Relaxed structures: amorphous In40Zn26Al23Sn11 oxide

A learned potential made each cell by melting and quenching, and DFT then relaxed it at 0 K.

A cell of the glass, with its volume free (Al9In17O60Sn5Zn11), relaxed in r2SCAN+rVV10:
102
Lattice="10.8629 0 0 0 10.8629 0 0 0 10.8629" pbc="T T T"
O 7.901 4.049 0.131
In 2.283 4.168 0.139
O 3.795 0.84 0.167
O 7.303 0.298 0.491
Sn 4.732 7.075 0.46
O 3.566 8.711 0.493
O 0.37 4.843 0.587
O 5.768 5.37 0.589
O 6.565 8.24 0.726
Al 9.129 0.644 0.751
O 1.454 2.225 1.402
O 8.863 6.844 1.447
Zn 5.509 3.651 1.578
Zn 7.594 5.342 1.592
In 0.029 6.616 1.586
O 5.577 1.703 1.677
O 3.588 3.783 1.723
O 10.586 0.104 1.78
In 3.401 1.586 2.102
Al 7.698 7.994 2.098
O 8.631 1.699 2.27
O 3.978 6.904 2.411
In 2.788 8.694 2.43
In 6.937 0.443 2.753
Sn 0.013 1.92 2.804
O 6.823 3.988 2.889
O 0.799 8.194 2.915
O 8.269 9.456 2.877
Zn 3.061 5.103 3.014
O 2.932 10.616 3.017
O 6.894 6.825 3.136
O 9.802 3.602 3.33
O 1.286 5.688 3.33
In 10.245 9.82 3.533
Al 8.137 3.039 3.609
O 5.701 9.862 3.611
O 1.315 3.038 4.012
O 4.119 1.811 4.229
Al 0.177 4.513 4.245
O 9.973 6.104 4.176
In 5.152 7.036 4.25
O 10.42 0.825 4.424
O 7.135 1.762 4.492
O 4.342 5.039 4.545
Al 0.479 7.208 4.461
Zn 8.113 6.161 4.604
In 5.607 3.337 4.823
O 3.652 8.446 4.765
Sn 4.099 10.558 4.753
O 7.763 4.283 5.136
Zn 2.288 1.951 5.247
O 10.519 8.631 5.207
Zn 6.88 9.406 5.189
O 2.347 0.037 5.67
O 6.803 7.462 5.675
O 1.5 6.655 5.846
O 0.124 4.368 6.07
Zn 3.05 5.073 6.061
Zn 9.665 0.993 6.185
O 8.321 10.308 6.194
O 5.483 10.426 6.237
Zn 2.958 7.911 6.511
In 6.833 1.089 6.685
O 2.72 3.264 6.74
O 5.426 2.644 6.81
In 8.701 4.318 7.013
O 4.187 6.39 7.012
O 9.612 6.497 7.03
In 9.269 8.546 6.962
Al 0.385 5.857 7.111
O 8.489 2.209 7.182
O 0.311 1.182 7.331
In 1.533 10.428 7.564
In 0.845 3.066 7.742
In 6.264 7.028 7.658
O 7.115 5.189 8.038
O 3.339 0.632 8.174
O 10.775 9.115 8.219
Sn 4.003 2.474 8.28
O 1.788 5.811 8.259
O 2.675 8.654 8.269
O 10.268 4.356 8.503
O 7.656 8.408 8.462
Al 3.625 5.967 8.717
O 4.261 4.35 8.987
O 4.992 7.089 9.31
O 2.048 2.782 9.479
Zn 1.667 7.373 9.521
O 5.681 2.259 9.58
O 5.64 10.384 9.641
In 6.319 4.261 9.655
In 3.525 10.061 9.748
O 1.333 10.43 9.934
Al 10.791 9.361 9.975
Sn 7.302 9.439 10.118
In 9.787 3.788 10.425
O 2.995 6.123 10.521
Zn 1.12 1.313 10.575
O 10.021 1.772 10.578
O 9.233 9.916 10.557
Al 5.602 0.988 10.826
O 0.414 7.891 10.804

A cell of the glass, with its volume free (Al10In16O58Sn4Zn11), relaxed in r2SCAN+rVV10:
99
Lattice="10.714 0 0 0 10.714 0 0 0 10.714" pbc="T T T"
O 1.454 4.186 0.026
O 1.109 9.895 0.132
Zn 2.88 8.962 0.208
O 9.167 10.551 0.219
In 5.563 7.682 0.545
O 3.281 1.632 0.587
O 0.711 6.915 0.66
O 9.859 2.249 0.962
Zn 3.046 3.541 1.01
Al 5.897 4.379 1.059
O 8.419 7.19 1.129
O 4.632 9.669 1.25
Al 0.877 5.262 1.274
Sn 5.049 0.984 1.443
In 8.111 9.261 1.474
In 0.143 0.414 1.666
O 5.291 6.029 1.722
O 9.951 4.987 1.798
O 7.155 0.912 1.906
O 4.92 3.153 1.936
O 7.381 4.497 2.028
Al 0.932 7.928 2.086
O 2.629 8.255 2.148
Zn 8.939 3.299 2.267
Al 8.457 5.842 2.268
O 10.37 9.106 2.4
O 2.082 4.799 2.504
O 1.795 0.277 3.006
In 3.577 9.715 3.321
O 4.656 0.806 3.406
O 0.579 6.905 3.541
O 7.9 9.34 3.521
O 10.01 0.986 3.676
In 4.82 6.43 3.661
Zn 4.776 2.793 3.762
O 8.215 6.475 3.905
In 7.695 0.656 3.979
Al 1.608 5.552 4.017
In 9.517 8.08 4.14
O 5.003 8.397 4.134
O 9.056 3.585 4.152
Zn 0.002 2.823 4.524
O 6.534 2.508 4.625
Sn 0.85 0.002 4.734
O 3.065 6.165 4.825
O 6.06 5.426 4.977
O 0.994 4.42 5.25
Al 7.928 3.201 5.409
O 2.665 10.052 5.404
O 3.968 2.98 5.514
Al 7.693 6.139 5.615
O 10.411 9.311 5.561
O 6.516 10.643 5.613
O 0.882 1.644 5.908
Zn 5.29 1.537 5.964
In 5.745 8.702 6.043
O 8.466 1.642 6.097
Zn 4.984 4.519 6.217
O 9.416 6.985 6.178
O 8.21 4.589 6.515
Al 2.799 6.673 6.505
In 2.279 3.188 6.771
O 6.922 7.207 6.781
In 10.398 5.311 6.981
O 1.14 6.96 6.966
O 3.929 7.924 6.99
Al 10.528 8.209 7.056
Al 7.37 0.373 7.213
In 10.057 1.708 7.449
O 3.32 5.25 7.435
In 2.844 9.661 7.428
O 6.206 1.646 7.658
O 0.467 3.574 7.769
O 0.846 9.494 7.848
O 6.457 9.611 7.882
O 8.935 0.007 8.045
O 5.685 4.376 7.987
O 3.258 2.076 8.216
Zn 7.469 8.016 8.598
In 7.641 4.573 8.794
O 9.563 8.171 8.766
O 8.78 2.672 8.961
Sn 4.546 5.819 9.018
In 5.06 2.625 9.138
O 9.577 5.333 9.122
O 0.491 1.247 9.224
O 3.53 10.118 9.276
Sn 10.372 10.029 9.393
O 6.463 6.409 9.538
Zn 5.471 10.07 9.462
Zn 2.396 1.031 9.709
In 10.567 3.353 9.878
O 3.863 7.39 10.031
O 5.892 1.054 10.301
Zn 9.73 6.861 10.342
O 6.793 3.503 10.443
O 4.406 4.388 10.428
O 6.885 9.01 10.462
In 7.947 1.642 10.675

A cell of the glass, with its volume free (Al9In17O59Sn5Zn10), relaxed in r2SCAN+rVV10:
100
Lattice="10.6965 0 0 0 10.6965 0 0 0 10.6965" pbc="T T T"
Zn 6.525 3.44 0.156
O 10.327 7.806 0.194
O 9.405 10.657 0.315
In 1.789 3.781 0.508
Zn 5.686 8.897 0.477
O 5.482 6.989 0.605
O 3.333 5.183 0.832
O 0.443 5.383 0.784
O 6.186 1.763 1.155
In 8.577 8.796 1.174
Al 2.334 10.023 1.281
Sn 10.166 1.421 1.409
O 7.881 6.72 1.411
O 4.091 10.388 1.563
In 9.243 5.097 1.655
O 2.073 8.424 1.828
O 6.091 4.528 1.859
Zn 0.59 7.167 2.05
O 1.187 0.458 2.08
O 6.61 9.148 2.124
O 9.711 3.168 2.343
Al 6.278 6.259 2.285
O 2.076 3.252 2.465
In 3.458 4.897 2.892
O 9.839 8.689 2.85
Al 5.343 10.071 2.925
In 5.961 2.669 2.992
O 9.229 0.728 3.06
O 4.757 6.589 3.292
Zn 3.053 7.806 3.341
O 10.05 6.101 3.385
O 1.917 6.179 3.48
O 5.899 0.741 3.819
In 0.251 10.192 3.78
O 7.269 6.333 3.929
O 4.278 3.341 4.047
In 2.291 2.264 4.222
Sn 9.305 2.424 4.239
O 7.494 3.377 4.196
O 4.451 9.073 4.17
In 8.764 7.81 4.386
Al 0.602 5.342 4.479
O 1.88 9.077 4.618
O 0.382 1.393 4.864
O 1.696 4.039 5.096
In 5.687 7.399 5.112
O 9.811 4.184 5.159
O 7.159 8.908 5.162
O 3.127 0.803 5.371
Sn 7.885 4.901 5.474
Al 3.463 9.756 5.525
In 6.728 0.23 5.683
O 10.14 9.388 5.687
O 8.473 1.44 5.804
Zn 4.798 3.716 5.875
O 5.856 5.321 5.914
O 0.855 6.231 6.035
O 8.751 6.64 6.172
Sn 0.94 8.157 6.271
O 5.67 2.002 6.483
O 4.886 10.239 6.648
In 10.126 0.687 6.701
Al 4.041 1.278 6.879
O 2.74 8.696 6.869
O 3.4 3.064 7.118
In 1.418 4.191 7.121
O 5.438 7.592 7.296
O 7.757 4.227 7.455
O 0.26 2.494 7.732
O 7.732 10.359 7.677
Zn 6.189 5.736 7.808
Al 9.312 6.707 7.835
Zn 6.851 2.481 7.909
O 0.021 7.872 8.112
O 3.028 0.56 8.157
Sn 6.583 8.879 8.236
O 10.226 5.339 8.47
O 7.742 7.05 8.646
O 10.316 10.693 8.624
In 3.251 9.216 8.771
In 9.383 3.522 8.992
Zn 3.915 3.674 8.964
O 8.22 1.826 9.144
O 2.087 4.654 9.061
In 1.412 1.339 9.177
Al 8.568 0.12 9.336
O 5.509 2.577 9.346
O 5.134 5.281 9.315
O 5.093 9.759 9.556
In 0.961 6.426 9.723
O 2.925 7.348 9.69
Zn 0.142 9.242 9.804
O 7.589 9.364 10.007
O 2.962 2.242 10.344
Zn 7.202 6.164 10.311
O 1.884 10.114 10.257
Al 4.127 6.237 10.413
O 0.136 2.483 10.529
O 8.196 4.44 10.546
In 4.707 1.083 10.575

A cell of the glass, with its volume free (Al10In16O58Sn4Zn11), relaxed in r2SCAN+rVV10:
99
Lattice="10.6334 0 0 0 10.6334 0 0 0 10.6334" pbc="T T T"
O 2.967 8.77 0.138
In 4.992 9.734 0.115
In 0.754 4.952 0.317
O 1.043 0.883 0.399
Zn 7.027 3.864 0.398
O 4.03 2.983 1.081
O 6.68 5.526 1.204
Zn 8.444 6.365 1.292
O 5.644 8.029 1.263
O 3.721 0.378 1.389
O 9.263 0.619 1.443
O 9.728 5.074 1.586
O 8.328 8.234 1.637
In 3.822 7.023 1.702
O 0.635 8.497 1.748
Al 0.211 1.487 1.944
O 1.969 5.815 1.909
Zn 2.206 9.763 1.942
O 0.951 3.239 2.01
Sn 4.963 1.651 2.332
O 6.273 0.159 2.372
O 6.653 2.78 2.367
Zn 9.773 9.078 2.732
In 2.815 4.075 2.824
Zn 6.708 8.741 2.824
O 4.437 5.389 2.922
O 1.199 0.468 3.029
Sn 7.97 1.148 2.998
Al 9.933 4.03 2.993
O 3.041 8.383 3.089
O 9.652 2.275 3.199
In 6.405 4.925 3.34
In 1.242 7.062 3.415
O 3.569 2.018 3.75
O 8.425 9.921 3.747
O 8.42 4.452 3.919
O 7.294 6.745 4.178
O 0.215 4.975 4.264
Al 2.173 0.981 4.353
O 10.266 7.834 4.507
O 5.777 8.857 4.589
O 7.373 1.332 5.024
O 2.663 4.423 4.955
In 3.781 8.693 5.05
O 5.969 3.878 5.127
In 9.119 6.139 5.199
O 2.29 7.169 5.335
O 1.36 2.148 5.35
Zn 7.984 3.219 5.384
O 2.416 10.256 5.448
Zn 4.205 3.068 5.477
Al 0.904 3.886 5.496
Al 6.314 7.415 5.452
In 8.208 9.896 5.782
O 4.97 6.446 6.057
O 9.817 3.055 6.194
Al 3.242 5.737 6.197
O 10.222 10.237 6.242
O 4.651 1.396 6.408
In 0.838 8.509 6.382
Al 6.38 1.42 6.583
O 7.488 8.029 6.662
Sn 0.17 1.386 6.887
O 8.08 5.323 6.967
O 1.089 4.478 7.103
O 4.288 8.976 7.124
O 3.972 4.245 7.16
In 6.016 4.711 7.202
O 10.277 6.946 7.192
O 7.068 2.842 7.347
O 7.063 0.006 7.351
In 3.31 0.138 7.49
O 2.486 6.352 7.706
Zn 6.134 9.075 7.874
O 1.862 1.562 7.999
Zn 2.45 3.418 7.959
Zn 8.523 6.884 8.122
Al 0.749 5.888 8.183
O 1.737 9.19 8.213
In 8.871 3.533 8.297
O 9.697 1.573 8.468
In 3.349 7.707 8.905
O 10.188 4.861 9.176
O 6.01 4.928 9.347
O 5.417 8.026 9.28
O 4.111 0.675 9.425
O 1.083 6.74 9.791
O 9.527 9.354 9.79
O 2.376 3.612 9.912
O 7.769 7.091 9.897
In 8.684 0.746 10.029
O 8.096 2.731 10.143
Zn 4.226 4.358 10.109
In 0.826 8.798 10.204
Al 5.983 6.58 10.341
O 7.026 10.059 10.263
Sn 2.763 1.66 10.529
O 4.142 6.21 10.474
Al 8.104 8.7 10.583

A cell of the glass, with its volume free (Al9In17O60Sn5Zn11), relaxed in r2SCAN+rVV10:
102
Lattice="10.9322 0 0 0 10.9322 0 0 0 10.9322" pbc="T T T"
O 6.339 5.352 0.145
O 4.689 2.991 0.168
O 0.071 7.623 0.17
Al 4.25 8.616 0.212
O 2.949 7.426 0.446
O 7.312 2.146 0.505
O 8.23 7.668 0.463
In 5.07 0.966 0.611
In 10.755 3.724 0.574
O 10.818 1.611 0.676
Al 2.973 3.146 0.663
O 5.836 8.256 0.908
Sn 1.776 0.39 1.109
In 8.816 0.911 1.128
O 3.611 10.066 1.287
Zn 7.147 3.947 1.353
O 3.339 4.697 1.533
In 9.762 6.408 1.458
O 0.552 5.23 1.91
O 9.115 9.934 1.882
O 2.409 2.099 2.045
Sn 2.206 6.369 1.972
O 9.035 4.156 2.106
O 6.013 0.199 2.282
In 7.49 8.552 2.306
O 5.821 3.302 2.671
O 0.967 10.546 2.725
Zn 4.682 9.778 2.909
O 1.096 7.69 2.991
O 8.679 1.537 3.095
Sn 4.494 4.678 3.221
O 3.801 6.601 3.21
O 8.949 7.233 3.171
In 6.588 1.611 3.723
Al 1.561 9.196 3.727
O 6.035 8.605 3.789
In 10.046 10.921 3.829
Zn 2.005 2.402 3.93
Sn 9.41 3.32 3.937
O 3.248 9.25 4.227
O 2.968 4.04 4.297
O 10.892 2.054 4.439
Zn 10.367 7.549 4.399
O 5.844 5.511 4.543
O 7.617 3.174 4.827
O 0.222 9.42 4.935
In 4.678 7.379 4.977
O 8.329 10.46 4.968
O 5.564 0.525 5.143
O 10.062 4.847 5.166
O 2.418 1.148 5.284
Zn 6.582 9.695 5.308
Al 6.506 4.304 5.665
O 0.627 6.934 5.85
In 3.675 10.553 5.856
O 5.131 3.423 6.22
Zn 3.475 4.403 6.156
O 8.704 7.473 6.231
Al 8.97 5.776 6.261
Al 0.491 5.288 6.413
O 5.108 8.949 6.426
Zn 1.005 1.102 6.486
O 3.815 6.316 6.499
Zn 5.561 1.72 6.818
O 7.596 4.939 6.843
O 1.73 4.276 6.986
In 8.613 10.839 6.954
In 0.624 8.62 7.094
O 2.102 10.002 7.221
O 10.523 0.191 7.441
O 7.364 1.406 7.481
O 4.441 0.451 7.716
O 10.112 5.462 7.668
Al 8.37 7.89 7.907
O 7.469 9.381 7.896
O 1.48 1.832 8.343
In 3.638 6.709 8.485
In 5.469 9.609 8.479
O 1.611 7.289 8.647
O 9.967 8.37 8.576
Zn 2.19 3.682 8.738
In 2.732 0.228 8.894
In 8.358 4.674 8.903
O 7.681 6.721 9.018
O 6.578 3.511 9.103
O 3.913 4.757 9.123
O 9.229 2.718 9.324
Zn 10.807 6.51 9.347
In 10.696 1.187 9.361
Sn 7.419 1.685 9.444
O 5.239 7.623 9.535
O 3.598 9.421 9.656
O 6.085 0.205 9.909
O 8.929 0.103 10.032
Al 5.304 4.254 10.066
Zn 1.681 8.463 10.26
O 0.881 10.322 10.423
O 9.73 5.234 10.492
O 1.65 3.714 10.561
Al 6.683 7.07 10.562
O 3.003 1.278 10.701
In 9.668 9.147 10.669

A cell of the glass, with its volume free (Al10In16O58Sn4Zn11), relaxed in r2SCAN+rVV10:
99
Lattice="10.7663 0 0 0 10.7663 0 0 0 10.7663" pbc="T T T"
O 5.552 3.063 0.043
O 2.232 9.801 0.008
O 2.417 2.312 0.096
O 8.278 4.464 0.059
O 0.471 4.121 0.326
Al 1.285 8.406 0.474
Al 0.611 2.311 0.6
Zn 3.565 3.811 0.732
Zn 2.837 0.554 1.055
O 9.622 2.54 1.249
Al 9.681 4.435 1.191
O 10.535 8.96 1.167
O 4.714 0.53 1.437
In 6.621 4.382 1.482
In 4.409 7.14 1.457
In 8.931 7.579 1.472
O 6.954 6.438 1.69
O 2.317 7.662 1.76
O 1.099 1.044 1.909
O 10.293 6.029 1.874
O 4.509 5.124 1.963
O 6.705 2.623 2.671
O 3.339 2.846 2.698
O 8.687 4.398 2.791
In 0.028 10.201 2.767
O 5.245 8.3 2.866
O 8.961 0.325 3.17
Sn 5.039 1.497 3.174
O 8.201 8.544 3.183
In 8.918 2.349 3.269
Al 1.825 7.428 3.445
O 0.181 3.151 3.559
In 6.855 7.052 3.709
In 1.819 1.829 3.81
Sn 10.487 5.103 3.785
O 1.673 5.706 3.787
O 3.535 0.249 3.908
In 3.767 4.625 3.899
O 0.391 8.336 3.87
Al 7.83 10.055 4.001
O 6.191 10.697 3.994
Sn 4.636 9.355 4.448
O 5.025 2.91 4.647
Zn 6.774 3.784 4.608
O 5.844 5.468 4.618
O 3.128 7.893 4.569
O 0.736 0.147 4.748
O 9.137 6.209 4.795
O 8.341 2.983 5.256
O 6.111 8.164 5.449
In 10.45 9.236 5.616
O 8.477 9.904 5.656
O 2.317 2.155 5.836
O 0.177 4.507 5.92
O 3.35 4.796 5.898
Zn 2.234 0.111 6.215
Zn 4.21 2.81 6.328
Zn 5.705 6.325 6.392
O 3.897 9.729 6.394
O 5.997 1.259 6.569
In 2.849 7.754 6.639
Zn 0.523 2.539 6.683
Al 1.812 4.827 6.683
Sn 9.478 5.774 6.708
In 7.936 1.72 6.829
Zn 7.696 8.383 6.755
O 9.726 7.758 7.108
O 1.244 9.037 7.054
O 7.529 6.196 7.206
O 9.902 1.373 7.303
O 1.449 6.381 7.419
In 5.473 10.412 7.629
O 4.384 6.869 7.658
O 1.693 0.694 8.032
O 1.595 3.7 8.06
O 4.505 3.139 8.168
Al 0.202 8.255 8.339
O 6.881 9.143 8.289
O 7.449 2.999 8.534
Al 0.049 0.517 8.586
O 9.808 5.301 8.61
In 2.883 2.103 8.883
O 10.125 9.724 8.875
Al 5.878 3.573 9.135
O 4.456 0.393 9.306
Al 4.416 6.268 9.297
O 5.914 5.331 9.403
In 7.907 6.013 9.357
In 1.105 5.313 9.497
Zn 8.249 9.585 9.615
O 0.894 7.468 9.786
O 10.625 1.599 9.917
Zn 3.925 9.478 10.02
In 8.644 2.311 10.134
O 3.175 5.288 10.089
O 7.587 0.54 10.241
O 4.573 7.74 10.279
O 8.45 7.754 10.255
Zn 5.818 1.02 10.742
